Relaxed crystal structures

Na5CuO2(CO3) (Pmm2), relaxed in HSE06:
{"group": "Pmm2", "cell": {"a": 4.415, "b": 8.498, "c": 4.815}, "sites": [["Na", "1a", 0, 0, 0], ["Na", "2g", 0, 0.272, 0.4642], ["Na", "2h", 0.5, 0.2511, 0.9715], ["Cu", "1b", 0, 0.5, 0.9618], ["C", "1c", 0.5, 0, 0.5393], ["O", "1c", 0.5, 0, 0.8055], ["O", "2g", 0, 0.2889, 0.9611], ["O", "2h", 0.5, 0.1319, 0.4092]]}

NaC2O2 (Immm), relaxed in HSE06:
{"group": "Immm", "cell": {"a": 6.224, "b": 12.032, "c": 3.478}, "sites": [["Na", "4g", 0, 0.3082, 0], ["C", "8n", 0.1173, 0.0608, 0], ["O", "8n", 0.2503, 0.1383, 0]]}

Na2CO2(C2O4) (C2/m), relaxed in HSE06:
{"group": "C2/m", "cell": {"a": 10.801, "b": 3.714, "c": 8.788, "beta": 101.56}, "sites": [["Na", "4i", 0.2695, 0, 0.1707], ["C", "4i", 0.0194, 0, 0.9183], ["C", "2c", 0, 0, 0.5], ["O", "4i", 0.1366, 0, 0.9203], ["O", "4i", 0.0658, 0, 0.1989], ["O", "4i", 0.1062, 0, 0.5568]]}

NaCuC2O4 (P-1), relaxed in HSE06:
{"group": "P-1", "cell": {"a": 3.612, "b": 5.549, "c": 6.15, "alpha": 81.95, "beta": 95.41, "gamma": 99.07}, "sites": [["Na", "1e", 0.5, 0.5, 0], ["Cu", "1f", 0.5, 0, 0.5], ["C", "2i", 0.0999, 0.9421, 0.1077], ["O", "2i", 0.3082, 0.0979, 0.2159], ["O", "2i", -0.0494, 0.2824, 0.843]]}
